Relaxed structures from a DFT study of interstitial H in amorphous In-Ga oxide (In:Ga = 1:2)

They can include metastable forms and reference structures, such as a clean host or a free molecule. Learned potentials proposed many of the starting structures, and made any amorphous part.

A periodic cell (Ga48HIn24O108, charge -1), relaxed in r2SCAN:
181
Lattice="13.0232 0 0 0 13.0232 0 0 0 13.0232" pbc="T T T"
In 6.54 0.091 0.041
O 2.234 10.466 0.088
O 0.435 7.274 0.208
Ga 11.265 10.653 0.443
O 0.48 2.313 0.585
O 9.276 3.334 0.569
Ga 9.243 8.089 0.572
O 9.563 9.974 0.552
O 2.946 1.015 0.713
O 8.445 6.282 0.664
O 11.97 4.485 0.808
Ga 2.669 12.18 0.8
Ga 7.452 3.441 0.996
In 3.522 4.91 1.016
O 8.945 12.532 1.021
In 2.19 8.469 1.204
O 11.088 1.309 1.281
Ga 0.437 5.718 1.272
O 6.773 1.765 1.403
O 6.882 9.485 1.522
O 0.895 12.779 1.529
In 5.088 10.622 1.589
In 5.819 7.553 1.712
Ga 8.163 10.882 1.701
Ga 11.994 2.935 1.921
O 4.167 8.772 1.932
Ga 1.682 1.689 2.036
O 5.247 5.516 1.954
O 2.16 6.331 2.034
O 6.587 12.133 2.038
O 11.519 11.028 2.186
O 2.687 3.487 2.323
O 3.51 11.716 2.388
O 9.345 8.286 2.489
O 1.39 9.691 2.708
In 10.101 12.999 2.725
O 7.654 4.099 2.762
Ga 6.822 0.748 3.01
O 0.227 2.29 3.105
O 12.948 5.314 3.071
O 10 5.698 3.124
In 0.298 11.587 3.142
O 10.723 2.963 3.378
O 8.979 11.077 3.448
O 2.73 1.117 3.546
Ga 6.126 4.971 3.493
O 6.835 6.86 3.454
Ga 8.693 6.961 3.531
In 10.607 9.576 3.577
Ga 3.635 2.671 3.716
Ga 9.296 4.022 3.656
O 8.499 0.932 3.796
O 11.997 7.957 3.906
In 1.84 5.198 3.963
Ga 11.598 6.179 3.961
Ga 2.633 10.093 4.016
O 5.328 0.822 4.055
Ga 3.768 12.627 4.076
O 5.147 3.545 4.153
O 11.644 13.005 4.205
O 4.376 10.667 4.413
O 1.867 11.789 4.534
O 3.65 5.917 4.738
O 12.285 10.396 4.681
In 12.056 2.148 4.861
O 2.659 3.535 5.111
Ga 0.131 8.694 5.195
O 1.936 8.977 5.302
O 8.982 4.371 5.41
O 8.607 7.101 5.371
O 6.3 5.232 5.569
O 0.987 6.519 5.569
O 9.85 9.533 5.573
In 8.296 10.956 5.576
In 6.523 7.355 5.671
O 4.64 8.209 5.689
Ga 11.621 11.845 5.71
O 0.054 3.845 5.766
Ga 4.409 4.574 5.781
O 11.208 5.934 5.79
In 8.748 0.992 5.934
O 6.824 9.542 5.973
Ga 4.994 9.973 5.953
O 3.873 12.787 5.989
O 0.334 1.305 6.247
In 5.327 1.324 6.243
In 2.9 7.268 6.247
O 7.087 12.623 6.196
O 7.232 2.3 6.33
O 10.542 1.953 6.392
Ga 1.538 2.761 6.433
Ga 7.481 4.051 6.445
O 9.916 12.187 6.426
Ga 12.834 5.464 6.545
In 1.824 12.87 6.46
Ga 9.495 5.976 6.571
O 0.027 11.646 6.829
H 2.682 1.623 6.907
O 12.381 8.489 6.907
O 4.757 3.261 7.01
Ga 10.564 8.848 7.088
O 4.13 5.885 7.475
O 8.451 4.906 7.84
O 6.636 7.483 7.813
O 1.855 3.774 7.919
O 9.754 7.387 7.888
O 4.973 10.058 7.861
O 7.926 10.877 7.938
O 2.297 8.381 8.035
Ga 11.233 1.78 8.069
Ga 6.792 9.357 8.072
O 5.619 0.733 8.212
Ga 6.795 12.359 8.212
O 12.93 5.907 8.319
O 10.627 10.223 8.323
Ga 9.634 11.822 8.526
In 0.346 7.969 8.647
Ga 12.816 12.022 8.586
O 11.265 0.002 8.727
O 1.371 12.963 8.675
O 8.39 0.238 8.79
In 3.747 4.083 8.755
Ga 5.371 6.529 8.752
O 12.38 2.999 8.867
Ga 3.628 9.248 8.918
Ga 0.708 4.423 9.208
O 9.918 2.541 9.267
O 12.926 10.479 9.635
Ga 8.528 4.508 9.681
O 5.395 5.065 9.83
O 4.525 7.845 9.793
O 7.443 9.12 9.778
In 9.011 7.737 9.881
Ga 5.141 0.823 9.959
Ga 8.508 1.607 9.995
O 7.4 3.081 10.05
O 2.268 5.195 9.967
O 5.863 12.009 10.025
O 4.442 2.608 10.061
Ga 11.164 10.083 10.168
Ga 1.787 0.556 10.311
O 3.091 10.365 10.273
Ga 11.302 3.385 10.377
O 7.863 6.1 10.414
O 10.988 8.258 10.382
O 9.749 11.23 10.46
O 3.541 0.122 10.743
O 0.628 7.975 10.697
O 12.815 4.493 10.929
O 10.011 4.639 10.888
O 1.701 2.253 11.061
Ga 5.779 3.652 11.094
Ga 4.497 11.331 11.133
In 1.201 10.41 11.33
In 1.759 6.37 11.505
Ga 7.221 9.756 11.501
O 0.865 12.526 11.506
Ga 4.648 8.034 11.63
O 8.85 0.928 11.722
O 5.831 1.436 11.678
O 11.515 2.13 11.754
O 5.381 9.703 11.771
Ga 12.148 7.921 11.96
O 8.229 8.271 12.007
In 3.635 1.978 12.084
Ga 0.664 3.395 12.137
Ga 9.307 12.107 12.083
Ga 7.323 6.19 12.199
O 12.278 9.771 12.227
O 7.574 11.399 12.242
O 4.324 3.869 12.44
O 6.947 4.328 12.472
O 3.092 7.606 12.452
O 11.146 12.204 12.498
O 5.772 7.026 12.657
Ga 10.035 1.849 12.847
In 12.698 0.495 12.893
O 4.629 11.946 12.93
O 1.594 4.804 12.972
In 10.176 5.18 12.994
O 10.788 7.196 12.961

A periodic cell (Ga48HIn24O108, charge -1), relaxed in HSE06:
181
Lattice="13.0232 0 0 0 13.0232 0 0 0 13.0232" pbc="T T T"
In 6.556 0.072 0.03
O 2.24 10.495 0.086
O 0.452 7.277 0.206
Ga 11.277 10.632 0.453
O 0.47 2.314 0.568
O 9.277 3.337 0.551
O 8.477 6.264 0.648
Ga 9.262 8.07 0.569
O 9.578 9.951 0.55
O 2.928 1.011 0.699
O 11.97 4.499 0.836
Ga 2.668 12.186 0.825
Ga 7.463 3.434 0.993
In 3.528 4.896 1.014
O 8.966 12.496 1.026
In 2.193 8.485 1.19
O 11.074 1.307 1.288
Ga 0.445 5.727 1.268
O 6.804 1.748 1.39
O 6.874 9.483 1.532
O 0.887 12.783 1.535
In 5.094 10.628 1.572
In 5.807 7.556 1.72
Ga 8.172 10.859 1.705
Ga 11.984 2.932 1.913
O 4.172 8.785 1.89
Ga 1.674 1.688 2.029
O 5.229 5.529 1.964
O 2.178 6.336 2.019
O 6.601 12.126 2.014
O 11.521 11.008 2.199
O 2.664 3.496 2.302
O 3.542 11.731 2.394
O 9.35 8.284 2.494
O 1.413 9.709 2.698
In 10.099 12.977 2.723
O 7.649 4.096 2.763
Ga 6.833 0.731 2.995
O 0.216 2.289 3.09
O 12.965 5.371 3.08
In 0.291 11.585 3.137
O 9.994 5.721 3.15
O 10.723 2.987 3.375
O 2.755 1.134 3.527
Ga 6.116 4.966 3.489
O 6.829 6.856 3.452
Ga 8.681 6.976 3.543
O 8.974 11.06 3.456
In 10.599 9.58 3.59
Ga 3.574 2.722 3.725
Ga 9.298 4.042 3.655
O 8.508 0.91 3.783
In 1.858 5.272 3.949
O 11.996 7.982 3.935
Ga 11.597 6.207 3.963
Ga 2.616 10.112 4.037
O 5.37 0.789 4.072
O 5.113 3.552 4.147
Ga 3.789 12.646 4.073
O 11.631 13.007 4.193
O 4.35 10.665 4.444
O 1.85 11.802 4.522
O 3.668 5.932 4.739
O 12.271 10.418 4.695
In 12.042 2.147 4.846
O 2.604 3.591 5.101
Ga 0.109 8.745 5.22
O 1.916 8.967 5.296
O 8.989 4.377 5.41
O 8.584 7.091 5.382
O 6.3 5.219 5.569
O 1.014 6.483 5.601
O 9.842 9.509 5.579
In 8.303 10.938 5.592
In 6.516 7.341 5.685
O 4.645 8.199 5.694
Ga 11.629 11.881 5.717
O 13.02 3.813 5.815
Ga 4.406 4.581 5.783
O 11.206 5.956 5.79
In 8.735 0.982 5.907
O 6.824 9.536 5.983
Ga 4.999 9.958 5.957
O 3.861 12.812 5.977
O 0.333 1.294 6.195
In 5.324 1.33 6.237
In 2.905 7.272 6.243
O 7.114 12.61 6.2
O 7.23 2.3 6.314
O 10.524 1.931 6.377
Ga 1.511 2.766 6.425
Ga 7.497 4.047 6.439
O 9.914 12.181 6.415
In 1.821 12.887 6.442
Ga 12.819 5.449 6.533
Ga 9.494 5.98 6.577
H 2.679 1.632 6.84
O 0.032 11.665 6.835
O 12.387 8.488 6.933
O 4.721 3.251 6.994
Ga 10.565 8.844 7.096
O 4.11 5.872 7.474
O 8.462 4.895 7.841
O 6.609 7.482 7.82
O 9.757 7.388 7.901
O 4.965 10.041 7.863
O 7.919 10.874 7.946
O 1.852 3.694 7.965
O 2.308 8.374 8.032
Ga 11.193 1.793 8.062
Ga 6.786 9.354 8.083
O 5.621 0.729 8.198
Ga 6.805 12.365 8.205
O 12.926 5.867 8.309
O 10.626 10.236 8.305
Ga 9.634 11.836 8.516
In 0.384 7.894 8.623
Ga 12.822 12.056 8.587
O 11.258 0.014 8.699
Ga 5.339 6.53 8.75
O 1.371 12.997 8.671
O 8.386 0.239 8.804
In 3.739 4.066 8.757
O 12.355 2.98 8.869
Ga 3.622 9.252 8.932
Ga 0.701 4.395 9.211
O 9.896 2.545 9.276
Ga 8.552 4.491 9.685
O 12.912 10.541 9.674
O 5.38 5.067 9.823
O 4.514 7.845 9.801
O 7.463 9.113 9.779
Ga 5.145 0.818 9.946
In 9.01 7.728 9.893
Ga 8.501 1.6 10.013
O 2.252 5.209 9.954
O 5.853 12.009 10.008
O 4.471 2.609 10.06
O 7.408 3.084 10.077
Ga 11.156 10.099 10.129
Ga 1.802 0.581 10.304
O 3.079 10.371 10.281
Ga 11.31 3.35 10.394
O 7.895 6.083 10.431
O 10.943 8.308 10.429
O 9.768 11.259 10.446
O 3.547 0.124 10.731
O 0.576 7.912 10.663
O 12.829 4.436 10.934
O 10.037 4.624 10.891
O 1.761 2.267 11.062
Ga 5.777 3.669 11.091
Ga 4.5 11.334 11.128
In 1.192 10.482 11.347
In 1.764 6.379 11.498
Ga 7.227 9.745 11.503
O 0.864 12.576 11.505
Ga 4.652 8.036 11.637
O 8.84 0.912 11.736
O 5.83 1.404 11.678
O 5.389 9.702 11.747
O 11.483 2.083 11.751
Ga 12.155 7.936 11.962
O 8.217 8.257 12.022
In 3.678 1.948 12.091
Ga 0.732 3.392 12.135
Ga 9.322 12.095 12.083
Ga 7.329 6.192 12.209
O 7.591 11.388 12.23
O 12.35 9.76 12.29
O 4.323 3.848 12.447
O 3.079 7.633 12.428
O 6.929 4.334 12.487
O 11.157 12.182 12.514
O 5.776 7.03 12.666
In 12.683 0.5 12.897
Ga 10.02 1.837 12.856
O 4.648 11.941 12.922
O 1.608 4.822 12.964
In 10.197 5.173 12.976
O 10.806 7.185 12.955

A periodic cell (Ga48HIn24O108, charge -1), relaxed in r2SCAN:
181
Lattice="13.0232 0 0 0 13.0232 0 0 0 13.0232" pbc="T T T"
In 6.552 0.112 0.037
In 10.145 5.192 0.026
O 2.29 10.438 0.087
O 0.429 7.23 0.175
Ga 11.302 10.641 0.493
O 0.477 2.33 0.587
O 9.254 3.34 0.616
Ga 9.239 8.089 0.6
O 9.585 9.968 0.59
O 2.944 1.014 0.694
O 8.416 6.292 0.73
O 11.947 4.468 0.837
Ga 2.648 12.179 0.792
Ga 7.429 3.476 1.03
In 3.53 4.935 0.973
In 2.158 8.435 1.075
O 8.956 12.514 1.07
Ga 0.434 5.689 1.235
O 11.076 1.298 1.312
O 6.778 1.778 1.42
In 5.091 10.623 1.42
O 6.842 9.464 1.544
O 0.894 12.771 1.519
In 5.744 7.579 1.743
Ga 8.143 10.864 1.724
Ga 1.692 1.715 1.998
Ga 11.983 2.928 1.967
O 5.232 5.536 1.97
O 2.175 6.361 1.994
O 6.571 12.127 2.013
O 4.073 8.848 2.066
O 11.494 11.116 2.228
O 2.692 3.553 2.365
O 3.489 11.601 2.394
O 9.316 8.3 2.521
O 1.322 9.609 2.647
O 7.655 4.12 2.809
In 10.103 12.966 2.761
Ga 6.825 0.729 3.003
O 0.204 2.171 3.109
O 13.001 5.252 3.056
O 10.005 5.696 3.106
In 0.258 11.818 3.24
O 2.796 1.123 3.404
O 10.741 2.939 3.447
Ga 6.113 5.002 3.523
O 6.802 6.881 3.485
Ga 8.67 6.944 3.523
O 8.952 11.011 3.517
O 12.043 7.923 3.567
In 10.611 9.57 3.568
Ga 3.667 2.661 3.734
Ga 9.319 4.022 3.68
Ga 2.897 10.141 3.708
O 8.497 0.901 3.81
In 1.961 5.205 3.875
Ga 11.634 6.164 3.88
O 5.356 0.836 4.066
O 5.167 3.555 4.188
Ga 0.496 8.82 4.182
Ga 3.758 12.699 4.15
O 11.586 12.877 4.326
O 12.45 10.331 4.549
O 4.47 10.863 4.542
O 1.94 11.723 4.474
O 3.752 5.923 4.715
In 12.088 1.97 4.909
O 2.119 8.891 4.987
O 2.682 3.523 5.143
O 9.042 4.488 5.423
O 8.642 7.243 5.35
O 1.056 6.378 5.484
O 6.349 5.266 5.613
O 11.261 6.108 5.732
In 6.511 7.422 5.691
O 10.265 9.756 5.734
In 8.282 10.922 5.663
O 12.963 3.721 5.845
Ga 4.473 4.598 5.824
Ga 11.435 11.49 5.766
In 8.732 0.973 5.945
O 4.62 8.275 5.898
O 3.633 0.309 5.953
O 0.705 1.186 6.039
O 6.803 9.553 6.004
Ga 4.868 10.075 6.124
In 5.42 1.371 6.248
In 2.873 7.236 6.223
O 7.035 12.637 6.232
O 10.562 1.924 6.409
O 7.307 2.367 6.375
Ga 1.497 2.786 6.351
Ga 12.827 5.42 6.45
Ga 7.574 4.121 6.484
O 9.816 12.218 6.482
In 1.824 12.492 6.537
Ga 9.527 6.106 6.558
H 2.272 9.98 6.567
O 12.877 11.562 6.881
O 4.757 3.25 7.026
O 2.842 10.591 7.073
Ga 10.94 8.826 7.285
O 4.102 5.838 7.455
O 6.662 7.458 7.846
O 8.537 4.967 7.871
O 9.768 7.473 7.888
O 1.915 3.32 8.025
O 2.203 8.199 8.035
O 5.133 10.171 8.004
O 7.925 10.879 7.974
Ga 11.083 1.81 8.143
Ga 6.808 9.332 8.12
O 5.516 0.662 8.201
O 12.994 5.745 8.225
Ga 6.719 12.307 8.25
O 10.625 10.31 8.372
In 0.155 7.927 8.471
Ga 9.546 11.865 8.57
Ga 12.692 12.078 8.618
Ga 5.283 6.597 8.737
Ga 3.453 9.434 8.701
O 1.258 13.014 8.666
O 11.15 0.053 8.787
O 8.291 0.277 8.834
In 3.764 4.058 8.756
O 12.319 2.936 8.91
Ga 0.718 4.261 9.143
O 9.827 2.595 9.336
Ga 8.563 4.52 9.714
O 4.447 7.969 9.682
O 7.433 9.124 9.839
O 12.817 10.659 9.806
O 2.244 5.09 9.896
O 5.336 5.156 9.867
In 8.972 7.735 9.878
Ga 5.161 0.844 9.964
Ga 8.424 1.62 10.064
O 4.498 2.634 10.078
O 7.37 3.139 10.092
O 5.899 12.031 10.098
Ga 11.077 10.162 10.201
O 3.033 10.393 10.243
Ga 1.777 0.555 10.294
Ga 11.298 3.387 10.443
O 7.878 6.098 10.471
O 9.638 11.278 10.493
O 0.454 7.865 10.594
O 10.82 8.396 10.565
O 3.542 0.135 10.68
O 12.845 4.445 10.916
O 10.032 4.659 10.945
O 1.732 2.25 11.051
Ga 5.769 3.745 11.107
Ga 4.458 11.338 11.091
In 1.676 6.348 11.368
In 1.184 10.452 11.36
Ga 4.593 8.046 11.516
Ga 7.174 9.748 11.552
O 0.965 12.571 11.613
O 5.84 1.434 11.689
O 8.788 0.921 11.791
O 11.458 2.085 11.776
O 5.32 9.716 11.829
Ga 12.117 7.93 11.969
In 3.664 1.954 12.067
Ga 0.724 3.386 12.127
O 8.139 8.249 12.096
Ga 9.288 12.093 12.146
Ga 7.291 6.272 12.249
O 3.031 7.591 12.334
O 4.322 3.855 12.446
O 12.419 9.72 12.422
O 7.554 11.354 12.36
O 6.923 4.385 12.519
O 11.153 12.157 12.485
O 5.677 7.056 12.659
In 12.665 0.505 12.896
Ga 9.995 1.849 12.896
O 1.614 4.816 12.937
O 4.588 11.997 12.895
O 10.784 7.19 13.019

A periodic cell (Ga48HIn24O108, charge -1), relaxed in HSE06:
181
Lattice="13.0232 0 0 0 13.0232 0 0 0 13.0232" pbc="T T T"
In 6.54 0.08 0.047
In 10.167 5.182 0.001
O 2.236 10.454 0.112
O 0.442 7.267 0.198
Ga 11.299 10.64 0.486
O 0.476 2.336 0.58
O 9.259 3.342 0.591
Ga 9.264 8.075 0.592
O 9.592 9.955 0.59
O 2.927 0.994 0.677
O 8.447 6.276 0.702
Ga 2.651 12.166 0.832
O 11.952 4.477 0.85
Ga 7.441 3.456 1.015
In 3.53 4.924 0.971
In 2.189 8.433 1.083
O 8.951 12.482 1.08
Ga 0.443 5.711 1.228
O 11.067 1.305 1.317
O 6.795 1.756 1.412
O 6.854 9.465 1.549
In 5.093 10.608 1.455
O 0.889 12.78 1.537
In 5.772 7.557 1.709
Ga 8.155 10.841 1.741
Ga 1.69 1.713 1.988
Ga 11.983 2.93 1.964
O 5.23 5.529 1.958
O 2.192 6.352 1.982
O 4.125 8.806 1.956
O 6.57 12.114 2.014
O 11.502 11.101 2.222
O 2.666 3.566 2.35
O 3.494 11.589 2.429
O 9.338 8.297 2.518
O 1.367 9.57 2.69
In 10.094 12.96 2.75
O 7.661 4.1 2.797
Ga 6.831 0.714 3
O 0.2 2.164 3.102
O 13.009 5.299 3.052
O 10.005 5.707 3.121
In 0.217 11.87 3.258
O 2.84 1.145 3.371
O 10.749 2.959 3.446
Ga 6.12 4.988 3.499
O 6.816 6.859 3.462
Ga 8.674 6.954 3.521
O 8.959 10.999 3.529
O 12.035 7.945 3.612
In 10.614 9.579 3.571
Ga 3.626 2.713 3.732
Ga 9.324 4.035 3.674
O 8.503 0.883 3.804
Ga 2.818 10.217 3.805
In 1.955 5.241 3.869
Ga 11.633 6.182 3.882
O 5.396 0.802 4.102
O 5.149 3.563 4.173
Ga 0.485 8.84 4.215
Ga 3.769 12.739 4.169
O 11.563 12.893 4.314
O 12.443 10.362 4.542
O 1.901 11.789 4.481
O 4.414 10.885 4.596
O 3.735 5.924 4.719
In 12.082 1.988 4.904
O 2.652 3.551 5.132
O 2.076 8.952 5.076
O 8.638 7.228 5.349
O 9.045 4.485 5.417
O 1.062 6.397 5.482
O 6.353 5.252 5.605
O 11.263 6.103 5.731
In 6.53 7.393 5.691
O 10.278 9.757 5.74
In 8.305 10.914 5.684
O 12.953 3.73 5.843
Ga 4.473 4.613 5.82
O 4.642 8.247 5.792
Ga 11.425 11.501 5.772
In 8.73 0.965 5.926
O 3.612 0.354 5.957
O 0.701 1.208 6.022
O 6.837 9.536 5.968
Ga 4.969 10.016 6.066
In 2.882 7.257 6.215
O 7.058 12.625 6.245
In 5.414 1.384 6.255
Ga 1.486 2.804 6.347
O 10.557 1.905 6.401
O 7.309 2.361 6.36
Ga 12.834 5.431 6.437
Ga 7.584 4.112 6.473
O 9.808 12.216 6.485
Ga 9.534 6.101 6.558
In 1.813 12.529 6.561
H 2.171 10.025 6.683
O 12.858 11.604 6.879
O 4.736 3.256 7.011
O 2.687 10.651 7.217
Ga 10.943 8.825 7.297
O 4.095 5.841 7.446
O 6.628 7.47 7.837
O 8.543 4.953 7.864
O 9.768 7.469 7.885
O 5.093 10.119 7.941
O 1.915 3.321 8.022
O 2.212 8.179 8.034
O 7.906 10.863 7.982
Ga 11.072 1.803 8.136
O 5.541 0.681 8.198
O 13.008 5.737 8.21
Ga 6.783 9.329 8.155
Ga 6.738 12.325 8.238
O 10.625 10.305 8.383
In 0.166 7.903 8.467
Ga 9.55 11.853 8.595
Ga 12.689 12.084 8.622
O 1.227 0.038 8.674
Ga 5.252 6.605 8.734
Ga 3.409 9.468 8.696
O 11.143 0.051 8.783
In 3.764 4.046 8.753
O 8.295 0.255 8.87
O 12.308 2.933 8.893
Ga 0.718 4.259 9.137
O 9.823 2.585 9.334
Ga 8.579 4.504 9.708
O 4.443 7.978 9.683
O 5.332 5.152 9.849
O 7.448 9.11 9.848
O 12.833 10.662 9.8
O 2.248 5.079 9.892
In 8.986 7.731 9.874
Ga 5.148 0.824 9.958
Ga 8.428 1.615 10.077
O 4.518 2.63 10.078
O 7.381 3.136 10.109
O 5.857 12.009 10.056
Ga 11.102 10.148 10.209
Ga 1.773 0.576 10.296
O 3.027 10.38 10.279
Ga 11.31 3.366 10.438
O 7.913 6.088 10.467
O 9.676 11.274 10.508
O 0.431 7.793 10.581
O 10.82 8.386 10.555
O 3.53 0.13 10.682
O 12.856 4.411 10.905
O 10.049 4.637 10.939
O 1.767 2.257 11.066
Ga 5.763 3.757 11.098
Ga 4.462 11.322 11.103
In 1.705 6.35 11.354
In 1.177 10.508 11.372
Ga 4.6 8.047 11.513
Ga 7.187 9.734 11.565
O 0.927 12.601 11.594
O 5.827 1.379 11.69
O 8.802 0.918 11.797
O 11.461 2.073 11.774
O 5.338 9.708 11.811
Ga 12.132 7.923 11.961
In 3.687 1.932 12.072
Ga 0.754 3.391 12.124
O 8.155 8.243 12.1
Ga 9.292 12.093 12.148
Ga 7.311 6.258 12.236
O 3.038 7.59 12.322
O 7.558 11.365 12.323
O 12.386 9.736 12.365
O 4.32 3.834 12.454
O 6.912 4.377 12.519
O 11.149 12.176 12.521
O 5.704 7.052 12.633
In 12.663 0.515 12.907
Ga 10.003 1.849 12.89
O 1.614 4.84 12.923
O 4.584 11.959 12.915
O 10.802 7.176 13.003

A periodic cell (Ga48In24O108), relaxed in r2SCAN:
180
Lattice="13.0232 0 0 0 13.0232 0 0 0 13.0232" pbc="T T T"
Ga 9.811 1.549 0.055
O 2.245 10.518 0.161
Ga 11.264 10.697 0.382
O 0.495 2.386 0.612
O 9.206 3.221 0.587
Ga 9.313 7.969 0.645
O 2.984 1.087 0.731
O 8.479 6.187 0.666
O 0.337 7.519 0.671
O 9.646 9.911 0.698
O 8.927 0.083 0.934
O 11.95 4.529 0.928
Ga 2.727 12.249 0.854
Ga 7.418 3.471 1.046
In 3.542 4.96 1.064
In 2.215 8.499 1.175
O 11.204 1.293 1.42
O 6.651 1.832 1.45
Ga 0.433 5.796 1.361
O 6.858 9.446 1.387
In 5.125 10.669 1.476
O 0.949 12.851 1.527
Ga 8.146 10.831 1.55
In 5.794 7.588 1.71
O 5.315 5.543 1.938
O 6.693 12.126 1.927
Ga 1.709 1.742 2.032
Ga 12.007 2.952 2.011
O 4.151 8.863 2.042
O 2.244 6.381 2.068
O 11.576 11.175 2.1
O 2.684 3.602 2.408
O 3.548 11.659 2.448
O 9.295 8.249 2.532
O 1.351 9.735 2.69
In 10.087 13.016 2.743
O 7.673 4.12 2.823
Ga 6.851 0.744 2.975
O 0.263 2.246 3.156
O 0.011 5.31 3.158
O 9.988 5.741 3.203
In 0.285 11.866 3.219
O 8.985 11.101 3.272
O 2.858 1.173 3.436
In 10.643 9.625 3.361
O 10.764 2.967 3.487
Ga 6.161 5.032 3.533
O 6.814 6.902 3.523
O 12.042 7.948 3.576
Ga 9.334 4.036 3.7
Ga 8.676 6.996 3.68
O 8.495 0.89 3.843
Ga 3.647 2.742 3.778
Ga 2.861 10.221 3.837
Ga 11.629 6.201 3.934
In 1.99 5.309 3.965
O 5.448 0.792 4.127
O 5.155 3.631 4.215
Ga 0.486 8.871 4.158
Ga 3.809 12.748 4.192
O 11.602 12.882 4.29
O 12.413 10.358 4.489
O 1.933 11.783 4.509
O 4.405 10.903 4.649
O 3.769 6.085 4.795
In 12.138 1.927 4.917
O 2.122 8.815 4.929
O 2.693 3.606 5.209
O 8.986 4.501 5.433
O 10.096 9.762 5.426
In 8.155 10.885 5.407
O 8.622 7.297 5.506
O 6.608 9.564 5.507
O 1.055 6.33 5.648
O 6.335 5.338 5.659
In 6.386 7.506 5.716
Ga 11.495 11.498 5.717
Ga 4.461 4.697 5.846
O 11.257 6.092 5.78
O 3.676 0.36 6.002
In 8.75 0.917 5.957
O 0.784 1.123 6.023
O 12.944 3.647 5.953
In 5.432 1.436 6.282
In 2.769 7.352 6.344
Ga 4.797 10.201 6.303
O 7.118 12.54 6.309
O 10.591 1.84 6.393
O 7.341 2.343 6.393
Ga 1.519 2.733 6.37
O 9.858 12.136 6.431
Ga 7.515 4.117 6.5
Ga 12.789 5.351 6.499
O 4.558 8.369 6.518
Ga 9.52 6.033 6.588
In 1.943 12.383 6.599
O 12.964 11.556 6.811
O 4.823 3.34 7.037
Ga 9.912 9.034 7.1
O 3.158 10.642 7.324
O 4.005 5.87 7.495
O 8.451 10.153 7.567
O 8.524 4.93 7.878
O 9.846 7.406 7.93
O 6.689 7.476 7.898
O 5.737 10.624 7.941
Ga 11.123 1.658 8.111
O 1.895 3.237 8.072
O 1.779 8.218 8.157
Ga 6.933 9.279 8.232
O 10.964 10.158 8.167
Ga 6.588 12.266 8.229
O 5.643 0.807 8.269
O 12.76 5.58 8.319
Ga 9.703 11.682 8.372
Ga 12.792 11.984 8.564
In 3.733 4.077 8.727
Ga 5.202 6.684 8.702
Ga 3.072 9.462 8.746
O 1.305 12.994 8.676
O 8.299 12.942 8.794
O 11.206 12.92 8.751
O 12.336 2.693 9.009
In 0.05 7.494 9.032
O 9.802 2.412 9.233
Ga 0.639 4.077 9.215
O 4.314 8.069 9.631
Ga 8.533 4.464 9.695
O 0.009 10.527 9.713
Ga 8.328 1.502 9.841
O 2.141 5.118 9.762
O 5.27 5.259 9.888
O 7.591 9.165 9.918
Ga 5.142 0.911 10.016
O 7.324 3.084 9.991
In 9.117 7.687 10.003
O 4.461 2.695 10.081
Ga 11.307 9.978 10.071
O 11.219 8.126 10.217
O 5.927 12.163 10.225
Ga 1.754 0.643 10.287
O 9.785 11.01 10.29
O 3.031 10.394 10.363
Ga 11.213 3.146 10.488
O 7.928 6.071 10.471
O 3.51 0.19 10.711
O 12.734 4.298 10.93
O 10.001 4.508 10.885
O 0.657 7.617 10.978
O 1.726 2.337 11.067
Ga 5.732 3.777 11.069
Ga 4.48 11.395 11.126
In 2.136 6.21 11.402
In 1.196 10.603 11.432
O 8.633 0.804 11.543
Ga 4.641 8.138 11.482
O 0.838 12.671 11.558
Ga 7.259 9.675 11.667
Ga 9.325 12.094 11.713
O 5.766 1.545 11.762
O 5.408 9.773 11.772
O 11.249 1.941 11.886
In 3.644 2.044 12.105
O 8.356 8.238 12.076
Ga 0.713 3.461 12.192
Ga 7.312 6.181 12.231
Ga 12.295 7.87 12.197
O 12.251 9.754 12.175
O 4.14 4.055 12.341
O 3.168 7.613 12.445
O 7.774 11.294 12.449
O 11.04 12.213 12.419
O 6.857 4.344 12.504
O 5.808 7.161 12.579
In 12.621 0.57 12.933
O 10.785 7.095 12.852
O 4.616 12.014 12.93
In 6.705 0.198 12.998
O 1.533 4.951 12.986
In 10.172 5.034 12.965
